Relaxed structures from a DFT study of gaseous 2-C4F6; name: hexafluoro-2-butyne

They can include metastable forms and fragments. An ion may have rearranged or come apart. Learned potentials proposed many of the starting structures.

The neutral form of the molecule with SMILES FC(F)(F)C#CC(F)(F)F (4 C and 6 F atoms, singlet), relaxed in ωB97X-D3(BJ):
10
pbc="F F F"
F -2.617 -0.924 -0.593
C -2.064 0.171 -0.061
F -2.425 1.223 -0.803
F -2.566 0.337 1.168
C -0.594 0.045 -0.014
C 0.593 -0.054 0.02
C 2.064 -0.172 0.061
F 2.471 -0.629 1.25
F 2.639 1.018 -0.147
F 2.498 -1.015 -0.881

The cation of the molecule with SMILES FC(F)(F)C#CC(F)(F)F (4 C and 6 F atoms, charge +1, doublet), relaxed in ωB97X-D3(BJ):
10
pbc="F F F"
F -2.77 -0.55 -0.561
C -2.126 0.291 0.211
F -2.308 1.541 -0.177
F -2.45 0.125 1.47
C -0.617 0.063 0.056
C 0.614 -0.067 -0.082
C 2.125 -0.292 -0.214
F 2.752 0.658 0.438
F 2.453 -0.295 -1.482
F 2.325 -1.475 0.341

The anion of the molecule with SMILES FC(F)(F)C#CC(F)(F)F (4 C and 6 F atoms, charge -1, doublet), relaxed in ωB97X-D3(BJ):
10
pbc="F F F"
F -2.53 0.1 -1.314
C -1.919 0.219 -0.097
F -2.508 1.298 0.5
F -2.371 -0.857 0.619
C -0.465 0.381 -0.226
C 0.465 -0.373 0.238
C 1.919 -0.218 0.098
F 2.541 -0.086 1.308
F 2.37 0.844 -0.638
F 2.497 -1.309 -0.489

The neutral form of the molecule with SMILES F[C](F)C#CC(F)(F)F (4 C and 5 F atoms, doublet), relaxed in ωB97X-D3(BJ):
9
pbc="F F F"
F -3.011 0.822 -0.464
C -2.219 -0.186 -0.175
F -2.873 -1.315 -0.017
C -0.867 -0.074 -0.061
C 0.338 0.031 0.053
C 1.797 0.15 0.144
F 2.261 -0.388 1.282
F 2.41 -0.477 -0.873
F 2.165 1.437 0.112

The cation of the molecule with SMILES F[C](F)C#CC(F)(F)F (4 C and 5 F atoms, charge +1, singlet), relaxed in ωB97X-D3(BJ):
9
pbc="F F F"
F -2.779 1.006 0.971
C -2.165 -0.031 0.624
F -2.838 -1.089 0.651
C -0.84 -0.009 0.239
C 0.316 0.01 -0.101
C 1.776 0.027 -0.516
F 2.49 -0.295 0.548
F 1.949 -0.856 -1.48
F 2.09 1.237 -0.937

The anion of the molecule with SMILES F[C](F)C#CC(F)(F)F (4 C and 5 F atoms, charge -1, singlet), relaxed in ωB97X-D3(BJ):
9
pbc="F F F"
F -2.763 0.64 -0.869
C -1.954 -0.225 -0.195
F -2.591 -1.429 -0.155
C -0.79 0.048 0.319
C 0.312 0.348 0.932
C 1.575 0.192 0.185
F 2.398 -0.727 0.772
F 1.525 -0.205 -1.135
F 2.288 1.357 0.145

The neutral form of the molecule with SMILES [C]#CC(F)(F)F (3 C and 3 F atoms, doublet), relaxed in ωB97X-D3(BJ):
6
pbc="F F F"
C 2.219 -0.077 -0.008
C 1.022 -0.036 -0.005
C -0.451 0.016 0.001
F -0.894 1.141 -0.573
F -0.925 -0.022 1.253
F -0.97 -1.021 -0.668

The cation of the molecule with SMILES [C]#CC(F)(F)F (3 C and 3 F atoms, charge +1, singlet), relaxed in ωB97X-D3(BJ):
6
pbc="F F F"
C 1.492 0.877 -0.468
C 0.153 0.631 -0.328
C -0.176 -0.597 0.31
F -0.81 1.422 -0.728
F -1.365 -0.935 0.497
F 0.706 -1.398 0.717

The anion of the molecule with SMILES [C]#CC(F)(F)F (3 C and 3 F atoms, charge -1, singlet), relaxed in ωB97X-D3(BJ):
6
pbc="F F F"
C 2.264 -0.016 -0.031
C 1.029 -0.008 -0.016
C -0.4 0.003 0.005
F -0.966 1.084 -0.623
F -0.945 0.02 1.265
F -0.981 -1.083 -0.601
